Relaxed structures from a DFT study of C2H6 adsorbed on Al/Rh-terminated RhAl(110)

They can include metastable forms and reference structures, such as a clean host or a free molecule. Learned potentials proposed many of the starting structures, and made any amorphous part.

A slab (Al32C2H6Rh32), relaxed in rev-vdW-DF2 with the first 32 atoms held:
72
Lattice="10.3569 0 0 -3.4523 9.7646 0 0 0 25" pbc="T T F"
Rh 0.863 1.221 6
Al 3.452 1.221 6
Rh 6.042 1.221 6
Al 8.631 1.221 6
Al 0 3.662 6
Rh 2.589 3.662 6
Al 5.178 3.662 6
Rh 7.768 3.662 6
Rh -0.863 6.103 6
Al 1.726 6.103 6
Rh 4.315 6.103 6
Al 6.905 6.103 6
Al -1.726 8.544 6
Rh 0.863 8.544 6
Al 3.452 8.544 6
Rh 6.042 8.544 6
Al 0 0 8.114
Rh 2.589 0 8.114
Al 5.178 0 8.114
Rh 7.768 0 8.114
Rh -0.863 2.441 8.114
Al 1.726 2.441 8.114
Rh 4.315 2.441 8.114
Al 6.905 2.441 8.114
Al -1.726 4.882 8.114
Rh 0.863 4.882 8.114
Al 3.452 4.882 8.114
Rh 6.042 4.882 8.114
Rh -2.589 7.324 8.114
Al 0 7.324 8.114
Rh 2.589 7.324 8.114
Al 5.179 7.324 8.114
Rh 0.854 1.226 10.192
Al 3.452 1.22 10.248
Rh 6.041 1.22 10.185
Rh 2.59 3.663 10.185
Al 5.179 3.662 10.248
Rh 7.776 3.656 10.193
Rh -0.862 6.104 10.185
Al 1.729 6.107 10.246
Rh 4.318 6.101 10.186
Al 6.904 6.103 10.248
Al -1.726 8.544 10.248
Rh 0.86 8.546 10.186
Al 3.45 8.541 10.247
Rh 6.041 8.543 10.185
Al 8.629 1.218 10.253
Al 0.002 3.664 10.252
Rh 2.585 0.003 12.254
Rh -0.863 2.441 12.279
Rh 4.315 2.442 12.254
Rh 0.87 4.892 12.251
Rh 6.046 4.879 12.253
Rh -2.589 7.324 12.255
Rh 2.589 7.323 12.254
Rh 4.308 9.755 12.252
Al 1.743 2.447 12.411
Al 6.888 2.434 12.418
Al -1.726 4.901 12.414
Al 3.46 4.889 12.446
Al 0.003 7.332 12.447
Al 5.175 7.316 12.447
Al 6.903 9.748 12.419
Al 1.719 9.759 12.447
H -0.821 2.437 14.526
H 0.738 4.229 15.415
C -0.753 2.653 15.624
H 1.426 2.619 15.717
H 8.756 3.311 15.863
C 0.587 3.287 15.968
H 9.451 1.689 16.133
H 0.655 3.514 17.042

A slab (Al32C2H6Rh32), relaxed in rev-vdW-DF2 with the first 32 atoms held:
72
Lattice="10.3569 0 0 -3.4523 9.7646 0 0 0 25" pbc="T T F"
Rh 0.863 1.221 6
Al 3.452 1.221 6
Rh 6.042 1.221 6
Al 8.631 1.221 6
Al 0 3.662 6
Rh 2.589 3.662 6
Al 5.178 3.662 6
Rh 7.768 3.662 6
Rh -0.863 6.103 6
Al 1.726 6.103 6
Rh 4.315 6.103 6
Al 6.905 6.103 6
Al -1.726 8.544 6
Rh 0.863 8.544 6
Al 3.452 8.544 6
Rh 6.042 8.544 6
Al 0 0 8.114
Rh 2.589 0 8.114
Al 5.178 0 8.114
Rh 7.768 0 8.114
Rh -0.863 2.441 8.114
Al 1.726 2.441 8.114
Rh 4.315 2.441 8.114
Al 6.905 2.441 8.114
Al -1.726 4.882 8.114
Rh 0.863 4.882 8.114
Al 3.452 4.882 8.114
Rh 6.042 4.882 8.114
Rh -2.589 7.324 8.114
Al 0 7.324 8.114
Rh 2.589 7.324 8.114
Al 5.179 7.324 8.114
Rh 0.864 1.222 10.185
Al 3.453 1.221 10.248
Rh 6.05 1.215 10.193
Al 0.003 3.666 10.247
Rh 2.592 3.66 10.186
Al 5.179 3.661 10.248
Rh 7.769 3.663 10.185
Rh -0.866 6.105 10.186
Al 1.724 6.099 10.246
Rh 4.315 6.102 10.184
Al 6.905 6.103 10.248
Al -1.726 8.544 10.248
Rh 0.862 8.543 10.185
Rh 6.033 8.55 10.193
Al 8.633 1.224 10.252
Al 3.45 8.542 10.253
Rh 2.589 0 12.255
Rh 7.768 0.001 12.28
Rh 4.32 2.438 12.253
Rh -0.856 2.451 12.251
Rh 0.863 4.883 12.254
Rh 6.041 4.882 12.254
Rh 2.583 7.313 12.251
Rh 7.763 7.327 12.254
Al 0.017 0.008 12.416
Al 1.733 2.448 12.447
Al 6.906 2.46 12.417
Al -1.722 4.891 12.447
Al 3.449 4.873 12.447
Al -0.006 7.318 12.448
Al 5.177 7.305 12.411
Al 1.71 9.757 12.416
H 4.347 9.745 14.504
H 3.45 7.611 15.538
C 4.273 9.626 15.617
H 5.22 7.663 15.682
H 6.795 0.364 15.918
H 8.576 0.417 16.039
C 4.288 8.155 16.002
H 4.207 8.029 17.092

A slab (Al32C2H6Rh32), relaxed in rev-vdW-DF2 with the first 32 atoms held:
72
Lattice="10.3569 0 0 -3.4523 9.7646 0 0 0 25" pbc="T T F"
Rh 0.863 1.221 6
Al 3.452 1.221 6
Rh 6.042 1.221 6
Al 8.631 1.221 6
Al 0 3.662 6
Rh 2.589 3.662 6
Al 5.178 3.662 6
Rh 7.768 3.662 6
Rh -0.863 6.103 6
Al 1.726 6.103 6
Rh 4.315 6.103 6
Al 6.905 6.103 6
Al -1.726 8.544 6
Rh 0.863 8.544 6
Al 3.452 8.544 6
Rh 6.042 8.544 6
Al 0 0 8.114
Rh 2.589 0 8.114
Al 5.178 0 8.114
Rh 7.768 0 8.114
Rh -0.863 2.441 8.114
Al 1.726 2.441 8.114
Rh 4.315 2.441 8.114
Al 6.905 2.441 8.114
Al -1.726 4.882 8.114
Rh 0.863 4.882 8.114
Al 3.452 4.882 8.114
Rh 6.042 4.882 8.114
Rh -2.589 7.324 8.114
Al 0 7.324 8.114
Rh 2.589 7.324 8.114
Al 5.179 7.324 8.114
Rh 0.864 1.222 10.184
Al 3.453 1.221 10.248
Rh 6.05 1.214 10.194
Al 0.002 3.665 10.246
Rh 2.592 3.659 10.186
Al 5.178 3.661 10.248
Rh 7.768 3.663 10.185
Rh -0.866 6.105 10.186
Al 1.724 6.099 10.247
Rh 4.315 6.101 10.185
Al 6.904 6.103 10.248
Al -1.726 8.544 10.248
Rh 0.862 8.543 10.185
Rh 6.033 8.55 10.193
Al 8.632 1.223 10.253
Al 3.45 8.541 10.252
Rh 2.59 0 12.254
Rh 7.768 0 12.28
Rh 4.32 2.438 12.253
Rh -0.855 2.451 12.251
Rh 0.863 4.882 12.254
Rh 6.042 4.882 12.255
Rh 2.582 7.313 12.251
Rh 7.763 7.327 12.254
Al 0.018 0.008 12.411
Al 1.733 2.447 12.448
Al 6.907 2.459 12.417
Al -1.723 4.89 12.448
Al 3.448 4.873 12.447
Al -0.007 7.317 12.447
Al 5.177 7.305 12.415
Al 1.71 9.757 12.417
H 4.353 9.748 14.503
C 7.909 0.024 15.62
H 9.601 1.396 15.607
H 6.61 9.444 15.643
C 9.326 0.411 16.015
H 7.163 0.752 15.969
H 4.173 8.792 15.989
H 9.434 0.459 17.108

A slab (Al32C2H6Rh32), relaxed in rev-vdW-DF2 with the first 32 atoms held:
72
Lattice="10.3569 0 0 -3.4523 9.7646 0 0 0 25" pbc="T T F"
Rh 0.863 1.221 6
Al 3.452 1.221 6
Rh 6.042 1.221 6
Al 8.631 1.221 6
Al 0 3.662 6
Rh 2.589 3.662 6
Al 5.178 3.662 6
Rh 7.768 3.662 6
Rh -0.863 6.103 6
Al 1.726 6.103 6
Rh 4.315 6.103 6
Al 6.905 6.103 6
Al -1.726 8.544 6
Rh 0.863 8.544 6
Al 3.452 8.544 6
Rh 6.042 8.544 6
Al 0 0 8.114
Rh 2.589 0 8.114
Al 5.178 0 8.114
Rh 7.768 0 8.114
Rh -0.863 2.441 8.114
Al 1.726 2.441 8.114
Rh 4.315 2.441 8.114
Al 6.905 2.441 8.114
Al -1.726 4.882 8.114
Rh 0.863 4.882 8.114
Al 3.452 4.882 8.114
Rh 6.042 4.882 8.114
Rh -2.589 7.324 8.114
Al 0 7.324 8.114
Rh 2.589 7.324 8.114
Al 5.179 7.324 8.114
Rh 0.86 1.223 10.186
Al 3.45 1.218 10.247
Rh 6.041 1.22 10.185
Al 8.631 1.221 10.248
Al 0.001 3.662 10.248
Rh 2.589 3.661 10.185
Rh 7.76 3.667 10.193
Rh -0.862 6.104 10.185
Al 1.727 6.103 10.248
Rh 4.323 6.097 10.192
Al -1.723 8.548 10.247
Rh 0.866 8.542 10.186
Al 3.452 8.544 10.248
Rh 6.043 8.545 10.185
Al 5.177 3.659 10.253
Al 6.907 6.105 10.252
Rh 2.59 0 12.254
Rh 7.768 0 12.254
Rh 4.309 2.432 12.252
Rh 9.49 2.444 12.253
Rh 0.864 4.883 12.255
Rh 6.042 4.882 12.278
Rh -2.582 7.333 12.252
Rh 2.593 7.32 12.254
Al 0.004 0.009 12.445
Al 1.72 2.436 12.447
Al 6.903 2.424 12.419
Al -1.708 4.888 12.412
Al 3.438 4.875 12.421
Al 0.007 7.33 12.446
Al 5.177 7.341 12.411
Al 1.723 9.757 12.447
H 6.052 4.931 14.543
H 7.311 6.978 15.352
C 6.289 5.073 15.629
H 5.585 7.134 15.736
H 7.19 4.475 15.831
C 6.491 6.547 15.949
H 5.448 4.633 16.184
H 6.737 6.692 17.012

A slab (Al32C2H6Rh32), relaxed in rev-vdW-DF2 with the first 32 atoms held:
72
Lattice="10.3569 0 0 -3.4523 9.7646 0 0 0 25" pbc="T T F"
Rh 0.863 1.221 6
Al 3.452 1.221 6
Rh 6.042 1.221 6
Al 8.631 1.221 6
Al 0 3.662 6
Rh 2.589 3.662 6
Al 5.178 3.662 6
Rh 7.768 3.662 6
Rh -0.863 6.103 6
Al 1.726 6.103 6
Rh 4.315 6.103 6
Al 6.905 6.103 6
Al -1.726 8.544 6
Rh 0.863 8.544 6
Al 3.452 8.544 6
Rh 6.042 8.544 6
Al 0 0 8.114
Rh 2.589 0 8.114
Al 5.178 0 8.114
Rh 7.768 0 8.114
Rh -0.863 2.441 8.114
Al 1.726 2.441 8.114
Rh 4.315 2.441 8.114
Al 6.905 2.441 8.114
Al -1.726 4.882 8.114
Rh 0.863 4.882 8.114
Al 3.452 4.882 8.114
Rh 6.042 4.882 8.114
Rh -2.589 7.324 8.114
Al 0 7.324 8.114
Rh 2.589 7.324 8.114
Al 5.179 7.324 8.114
Rh 0.855 1.226 10.193
Al 3.452 1.22 10.248
Rh 6.041 1.22 10.185
Rh 2.59 3.663 10.185
Al 5.179 3.662 10.248
Rh 7.776 3.656 10.192
Rh -0.862 6.104 10.185
Al 1.729 6.107 10.246
Rh 4.318 6.101 10.186
Al 6.904 6.103 10.248
Al -1.726 8.544 10.248
Rh 0.86 8.546 10.186
Al 3.45 8.541 10.247
Rh 6.041 8.543 10.185
Al 8.629 1.218 10.253
Al 0.002 3.664 10.252
Rh 2.585 0.003 12.253
Rh -0.864 2.441 12.279
Rh 4.316 2.441 12.255
Rh 0.87 4.892 12.251
Rh 6.046 4.879 12.254
Rh -2.589 7.324 12.254
Rh 2.589 7.324 12.254
Rh 4.309 9.755 12.252
Al 1.743 2.448 12.414
Al 6.889 2.434 12.419
Al -1.726 4.901 12.41
Al 3.459 4.888 12.447
Al 0.003 7.333 12.446
Al 5.175 7.315 12.447
Al 6.903 9.747 12.418
Al 1.72 9.759 12.447
H -0.88 2.485 14.524
H 0.223 4.582 15.427
C -0.714 2.625 15.624
H -1.53 4.646 15.709
H 0.203 2.07 15.871
C -0.608 4.103 15.97
H 8.794 2.135 16.123
H -0.433 4.247 17.046
